Relaxed structures: P-3m1 CaO2H2(0001) on F-43m CdTe(111)A

7 cells of CaO2H2(0001) on 4 of CdTe(111)A, with [1-540] along [10-1]; the film is strained by −2.4% and −2.4% in the plane and +1.6% along its normal. The learned potential PET-MAD placed the film on the substrate, for up to three pairs of terminations. DFT then relaxed up to 6 Å on each side of the interface, with the rest of the substrate held and the rest of the film rigid, and the same atoms of each slab alone.

The interface (28 Ca, 24 Cd, 56 H, 56 O and 24 Te atoms), relaxed in r2SCAN+rVV10:
188
Lattice="9.2304 0 0 -4.6152 7.9938 0 0 0 56" pbc="T T F"
Cd 4.575 2.646 7.564
Te 0.01 0.002 8.198
Te 4.629 0.021 8.427
Te 2.324 4 8.428
Te 6.877 3.972 8.371
Cd 7.095 1.246 9.446
Cd -0.046 5.311 9.438
Cd 4.617 5.52 9.447
Cd 2.152 1.244 9.452
Te 2.308 1.332 12.267
Te 6.923 1.332 12.267
Te 0 5.329 12.267
Te 4.615 5.329 12.267
Cd 0 2.665 13.209
Cd 4.615 2.665 13.209
Cd -2.308 6.662 13.209
Cd 2.308 6.662 13.209
Te 0 2.665 16.035
Te 4.615 2.665 16.035
Te -2.308 6.662 16.035
Te 2.308 6.662 16.035
Cd 0 0 16.977
Cd 4.615 0 16.977
Cd -2.308 3.997 16.977
Cd 2.308 3.997 16.977
Te 0 0 19.803
Te 4.615 0 19.803
Te -2.308 3.997 19.803
Te 2.308 3.997 19.803
Cd 2.308 1.332 20.746
Cd 6.923 1.332 20.746
Cd 0 5.329 20.746
Cd 4.615 5.329 20.746
Te 6.947 1.324 23.549
Te 2.284 1.308 23.572
Te 0.008 5.331 23.587
Te 4.596 5.31 23.553
Cd 4.624 2.631 24.433
Cd -2.325 6.616 24.529
Cd 2.326 6.673 24.539
Cd -0.009 2.67 24.57
Te 4.738 2.625 27.279
Te -2.648 6.768 27.337
Te 0.013 2.455 27.371
Cd 2.272 4.005 27.403
Te 2.485 6.76 27.369
Cd -0.091 7.762 27.42
Cd -2.054 4.165 28.112
H 0.842 4.939 29.617
H 6.415 0.328 29.705
H 3.589 2.497 29.693
H 4.287 6.151 29.698
H 0.199 1.362 29.782
H -1.953 7.244 29.761
H 6.273 2.875 30.043
O 6.776 3.637 30.376
O 6.18 0.433 30.633
O 3.549 2.591 30.65
O 0.875 4.866 30.575
O 0.223 1.401 30.745
O 4.233 6.043 30.653
O -1.739 7.159 30.697
Ca -1.097 5.224 31.718
Ca 2.207 6.413 31.715
Ca 4.193 0.69 31.811
Ca 1.56 2.97 31.762
Ca 4.821 4.138 31.781
Ca 7.534 1.799 31.923
Ca -3.705 7.53 31.896
O 2.856 4.52 32.937
O 0.223 6.732 32.916
O 2.234 1.103 33.016
O 5.52 2.236 32.975
O -0.418 3.387 32.968
O -3.037 5.576 32.972
O 3.511 7.875 33.03
H 5.431 2.293 33.934
H -0.326 3.459 33.925
H 2.914 4.577 33.897
H -2.939 5.455 33.923
H 0.219 6.715 33.879
H 2.209 1.113 33.978
H 3.428 7.798 33.987
H 6.132 0.338 34.49
H 0.202 1.405 34.489
H 3.465 2.594 34.49
H 6.905 3.629 34.494
H 0.977 4.903 34.49
H 4.312 6.019 34.493
H -1.751 7.162 34.488
O 6.183 0.299 35.45
O 0.249 1.441 35.45
O 3.545 2.583 35.45
O 6.842 3.725 35.45
O 0.908 4.867 35.45
O 4.205 6.009 35.45
O -1.729 7.151 35.45
Ca 4.205 0.68 36.633
Ca 7.502 1.822 36.633
Ca 1.568 2.964 36.633
Ca 4.864 4.106 36.633
Ca -1.07 5.248 36.633
Ca 2.227 6.39 36.633
Ca -3.707 7.532 36.633
O 2.225 1.06 37.817
O 5.522 2.202 37.817
O -0.412 3.344 37.817
O 2.885 4.486 37.817
O -3.049 5.628 37.817
O 0.247 6.77 37.817
O 3.544 7.912 37.817
H 2.228 1.059 38.783
H 5.525 2.201 38.783
H -0.409 3.343 38.783
H 2.888 4.485 38.783
H -3.046 5.627 38.783
H 0.25 6.769 38.783
H 3.547 7.911 38.783
H 6.186 0.3 39.286
H 0.252 1.442 39.286
H 3.548 2.584 39.286
H 6.845 3.726 39.286
H 0.911 4.868 39.286
H 4.208 6.01 39.286
H -1.726 7.152 39.286
O 6.183 0.299 40.253
O 0.249 1.441 40.253
O 3.545 2.583 40.253
O 6.842 3.725 40.253
O 0.908 4.867 40.253
O 4.205 6.009 40.253
O -1.729 7.151 40.253
Ca 4.205 0.68 41.437
Ca 7.502 1.822 41.437
Ca 1.568 2.964 41.437
Ca 4.864 4.106 41.437
Ca -1.07 5.248 41.437
Ca 2.227 6.39 41.437
Ca -3.707 7.532 41.437
O 2.225 1.06 42.62
O 5.522 2.202 42.62
O -0.412 3.344 42.62
O 2.885 4.486 42.62
O -3.049 5.628 42.62
O 0.247 6.77 42.62
O 3.544 7.912 42.62
H 2.23 1.059 43.581
H 5.526 2.201 43.581
H -0.408 3.343 43.581
H 2.889 4.485 43.581
H -3.045 5.627 43.581
H 0.252 6.769 43.581
H 3.548 7.911 43.581
H 6.192 0.295 44.156
H 0.258 1.437 44.156
H 3.555 2.579 44.156
H 6.852 3.721 44.156
H 0.918 4.863 44.156
H 4.214 6.005 44.156
H -1.72 7.147 44.156
O 6.192 0.298 45.117
O 0.258 1.44 45.117
O 3.554 2.583 45.117
O 6.851 3.724 45.117
O 0.917 4.866 45.117
O 4.214 6.008 45.117
O -1.72 7.15 45.117
Ca 4.214 0.679 46.301
Ca 7.511 1.821 46.301
Ca 1.577 2.963 46.301
Ca 4.874 4.105 46.301
Ca -1.06 5.247 46.301
Ca 2.236 6.389 46.301
Ca -3.698 7.531 46.301
O 2.234 1.059 47.468
O 5.53 2.201 47.468
O -0.404 3.343 47.468
O 2.893 4.485 47.468
O -3.041 5.627 47.468
O 0.256 6.769 47.468
O 3.552 7.911 47.468
H 2.247 1.053 48.425
H 5.543 2.195 48.425
H -0.391 3.337 48.425
H 2.906 4.479 48.425
H -3.028 5.621 48.425
H 0.269 6.763 48.425
H 3.565 7.905 48.425

The strained slab of P-3m1 CaO2H2(0001) alone (28 Ca, 56 H and 56 O atoms), relaxed in r2SCAN+rVV10:
140
Lattice="9.2304 0 0 -4.6152 7.9938 0 0 0 32" pbc="T T F"
H 6.185 0.299 6.619
H 0.252 1.441 6.619
H 3.548 2.583 6.619
H 6.845 3.725 6.619
H 0.911 4.867 6.619
H 4.207 6.009 6.619
H -1.726 7.151 6.619
O 6.182 0.301 7.577
O 0.248 1.443 7.577
O 3.544 2.585 7.577
O 6.841 3.727 7.577
O 0.907 4.869 7.577
O 4.204 6.011 7.577
O -1.73 7.153 7.577
Ca 4.204 0.681 8.745
Ca 7.5 1.823 8.745
Ca 1.567 2.965 8.745
Ca 4.863 4.107 8.745
Ca -1.071 5.249 8.745
Ca 2.226 6.391 8.745
Ca -3.708 7.533 8.745
O 2.226 1.062 9.922
O 5.522 2.204 9.922
O -0.411 3.346 9.922
O 2.885 4.488 9.922
O -3.049 5.63 9.922
O 0.248 6.772 9.922
O 3.544 7.914 9.922
H 2.227 1.061 10.885
H 5.524 2.203 10.885
H -0.41 3.345 10.885
H 2.886 4.487 10.885
H -3.048 5.629 10.885
H 0.249 6.771 10.885
H 3.546 7.913 10.885
H 6.183 0.298 11.451
H 0.249 1.44 11.451
H 3.546 2.582 11.451
H 6.843 3.723 11.451
H 0.909 4.865 11.451
H 4.205 6.007 11.451
H -1.729 7.149 11.451
O 6.182 0.297 12.414
O 0.248 1.439 12.414
O 3.545 2.581 12.414
O 6.841 3.723 12.414
O 0.907 4.865 12.414
O 4.204 6.007 12.414
O -1.73 7.149 12.414
Ca 4.204 0.678 13.597
Ca 7.501 1.82 13.597
Ca 1.567 2.962 13.597
Ca 4.864 4.104 13.597
Ca -1.07 5.246 13.597
Ca 2.226 6.388 13.597
Ca -3.708 7.53 13.597
O 2.225 1.059 14.78
O 5.521 2.2 14.78
O -0.413 3.342 14.78
O 2.884 4.484 14.78
O -3.05 5.626 14.78
O 0.247 6.768 14.78
O 3.543 7.91 14.78
H 2.228 1.058 15.747
H 5.524 2.2 15.747
H -0.41 3.342 15.747
H 2.887 4.484 15.747
H -3.047 5.626 15.747
H 0.25 6.768 15.747
H 3.546 7.91 15.747
H 6.185 0.298 16.25
H 0.251 1.44 16.25
H 3.548 2.582 16.25
H 6.844 3.724 16.25
H 0.91 4.866 16.25
H 4.207 6.008 16.25
H -1.727 7.15 16.25
O 6.182 0.297 17.217
O 0.248 1.439 17.217
O 3.545 2.581 17.217
O 6.841 3.723 17.217
O 0.907 4.865 17.217
O 4.204 6.007 17.217
O -1.73 7.149 17.217
Ca 4.204 0.678 18.4
Ca 7.501 1.82 18.4
Ca 1.567 2.962 18.4
Ca 4.864 4.104 18.4
Ca -1.07 5.246 18.4
Ca 2.226 6.388 18.4
Ca -3.708 7.53 18.4
O 2.225 1.059 19.584
O 5.521 2.2 19.584
O -0.413 3.342 19.584
O 2.884 4.484 19.584
O -3.05 5.626 19.584
O 0.247 6.768 19.584
O 3.543 7.91 19.584
H 2.229 1.058 20.545
H 5.526 2.2 20.545
H -0.408 3.341 20.545
H 2.888 4.483 20.545
H -3.046 5.625 20.545
H 0.251 6.767 20.545
H 3.548 7.909 20.545
H 6.192 0.294 21.119
H 0.258 1.436 21.119
H 3.554 2.578 21.119
H 6.851 3.72 21.119
H 0.917 4.862 21.119
H 4.214 6.003 21.119
H -1.72 7.145 21.119
O 6.191 0.297 22.081
O 0.257 1.439 22.081
O 3.554 2.581 22.081
O 6.851 3.723 22.081
O 0.917 4.865 22.081
O 4.213 6.007 22.081
O -1.721 7.149 22.081
Ca 4.214 0.677 23.265
Ca 7.51 1.819 23.265
Ca 1.577 2.961 23.265
Ca 4.873 4.103 23.265
Ca -1.061 5.245 23.265
Ca 2.236 6.387 23.265
Ca -3.698 7.529 23.265
O 2.233 1.058 24.432
O 5.53 2.2 24.432
O -0.404 3.341 24.432
O 2.893 4.484 24.432
O -3.041 5.625 24.432
O 0.255 6.768 24.432
O 3.552 7.909 24.432
H 2.246 1.051 25.389
H 5.543 2.193 25.389
H -0.391 3.335 25.389
H 2.905 4.477 25.389
H -3.029 5.619 25.389
H 0.268 6.761 25.389
H 3.565 7.903 25.389

The interface (28 Ca, 24 Cd, 56 H, 56 O and 24 Te atoms), relaxed in r2SCAN+rVV10:
188
Lattice="9.2304 0 0 -4.6152 7.9938 0 0 0 57.6" pbc="T T F"
Te 4.694 0.045 7.196
Te 9.175 0.044 7.196
Te 6.935 3.925 7.192
Cd 2.319 0.763 8.4
Cd 6.935 1.339 8.419
Cd -0.489 5.624 8.401
Cd 5.13 5.624 8.406
Te 2.308 1.342 11.155
Te 6.923 1.333 11.236
Te 0.007 5.325 11.158
Te 4.607 5.325 11.159
Cd 0 2.665 12.115
Cd 4.615 2.665 12.115
Cd -2.308 6.662 12.115
Cd 2.308 6.662 12.115
Te 0 2.665 14.941
Te 4.615 2.665 14.941
Te -2.308 6.662 14.941
Te 2.308 6.662 14.941
Cd 0 0 15.883
Cd 4.615 0 15.883
Cd -2.308 3.997 15.883
Cd 2.308 3.997 15.883
Te 0 0 18.71
Te 4.615 0 18.71
Te -2.308 3.997 18.71
Te 2.308 3.997 18.71
Cd 2.308 1.332 19.652
Cd 6.923 1.332 19.652
Cd 0 5.329 19.652
Cd 4.615 5.329 19.652
Te 2.308 1.332 22.478
Te 6.923 1.332 22.478
Te 0 5.329 22.478
Te 4.615 5.329 22.478
Cd 0.004 2.663 23.208
Cd 4.612 2.669 23.431
Cd -2.313 6.662 23.432
Cd 2.342 6.641 23.613
Te -0.15 2.731 25.944
Te 4.416 2.666 26.27
Cd 6.771 4.084 26.345
Te -2.423 6.83 26.269
Te 2.52 6.517 26.59
Cd 0.133 7.905 26.644
Cd 0.027 0.4 27.614
Cd 1.968 3.713 27.607
Te 1.422 1.812 29.526
H 6.073 1.859 31.64
H 3.29 4.051 31.613
H -2.552 5.401 31.624
H 0.645 6.528 31.613
H 4.141 7.778 31.627
H 2.753 0.813 31.693
H 0.128 2.984 31.688
O 6.026 1.901 32.596
O 0.082 3.065 32.644
O 3.365 4.173 32.561
O -2.556 5.361 32.581
O 0.721 6.504 32.568
O 4.058 7.657 32.574
O 2.733 0.777 32.651
Ca 5.355 3.819 33.719
Ca 2.721 6.108 33.677
Ca 4.706 0.397 33.792
Ca 7.999 1.542 33.795
Ca 2.06 2.682 33.812
Ca -0.58 4.972 33.755
Ca -3.213 7.252 33.781
O -1.911 3.455 34.932
O 1.412 4.617 34.925
O 4.68 5.717 34.899
O 2.075 7.984 34.931
O 0.74 1.149 34.976
O 4.056 2.314 34.953
O -1.231 6.864 34.956
H 0.754 1.16 35.939
H 4.149 2.321 35.912
H -1.928 3.49 35.895
H 1.403 4.694 35.885
H 4.595 5.674 35.858
H -1.283 6.851 35.918
H 2.111 7.906 35.891
H 2.746 0.812 36.454
H 6.082 1.876 36.457
H 0.082 3.084 36.454
H 3.33 4.149 36.456
H -2.619 5.357 36.455
H 0.679 6.526 36.456
H 4.079 7.634 36.454
O 2.715 0.78 37.416
O 6.011 1.922 37.416
O 0.077 3.064 37.416
O 3.374 4.206 37.416
O -2.56 5.348 37.416
O 0.737 6.49 37.416
O 4.033 7.632 37.416
Ca 4.692 0.4 38.6
Ca 7.989 1.542 38.6
Ca 2.055 2.684 38.6
Ca 5.352 3.826 38.6
Ca -0.582 4.968 38.6
Ca 2.715 6.11 38.6
Ca -3.219 7.252 38.6
O 6.67 0.017 39.783
O 0.736 1.159 39.783
O 4.033 2.301 39.783
O -1.901 3.443 39.783
O 1.395 4.585 39.783
O 4.692 5.727 39.783
O -1.242 6.869 39.783
H 6.672 0.02 40.75
H 0.738 1.161 40.75
H 4.035 2.304 40.75
H -1.899 3.445 40.75
H 1.397 4.587 40.75
H 4.694 5.729 40.75
H -1.24 6.871 40.75
H 2.715 0.783 41.253
H 6.012 1.925 41.253
H 0.078 3.067 41.253
H 3.375 4.209 41.253
H -2.559 5.351 41.253
H 0.737 6.493 41.253
H 4.034 7.635 41.253
O 2.715 0.78 42.22
O 6.011 1.922 42.22
O 0.077 3.064 42.22
O 3.374 4.206 42.22
O -2.56 5.348 42.22
O 0.737 6.49 42.22
O 4.033 7.632 42.22
Ca 4.692 0.4 43.403
Ca 7.989 1.542 43.403
Ca 2.055 2.684 43.403
Ca 5.352 3.826 43.403
Ca -0.582 4.968 43.403
Ca 2.715 6.11 43.403
Ca -3.219 7.252 43.403
O 6.67 0.017 44.586
O 0.736 1.159 44.586
O 4.033 2.301 44.586
O -1.901 3.443 44.586
O 1.395 4.585 44.586
O 4.692 5.727 44.586
O -1.242 6.869 44.586
H 6.673 0.021 45.548
H 0.739 1.163 45.548
H 4.036 2.305 45.548
H -1.898 3.447 45.548
H 1.398 4.589 45.548
H 4.695 5.731 45.548
H -1.239 6.872 45.548
H 2.723 0.786 46.122
H 6.019 1.928 46.122
H 0.085 3.07 46.122
H 3.382 4.212 46.122
H -2.552 5.354 46.122
H 0.745 6.496 46.122
H 4.041 7.638 46.122
O 2.72 0.788 47.083
O 6.016 1.93 47.083
O 0.082 3.072 47.083
O 3.379 4.214 47.083
O -2.555 5.356 47.083
O 0.742 6.498 47.083
O 4.038 7.64 47.083
Ca 4.698 0.407 48.268
Ca 7.995 1.549 48.268
Ca 2.061 2.691 48.268
Ca 5.358 3.833 48.268
Ca -0.576 4.975 48.268
Ca 2.72 6.117 48.268
Ca -3.214 7.259 48.268
O 6.675 0.024 49.434
O 0.741 1.166 49.434
O 4.038 2.308 49.434
O -1.896 3.45 49.434
O 1.4 4.592 49.434
O 4.697 5.734 49.434
O -1.237 6.876 49.434
H 6.687 0.032 50.391
H 0.753 1.174 50.391
H 4.049 2.316 50.391
H -1.884 3.458 50.391
H 1.412 4.6 50.391
H 4.709 5.742 50.391
H -1.225 6.884 50.391
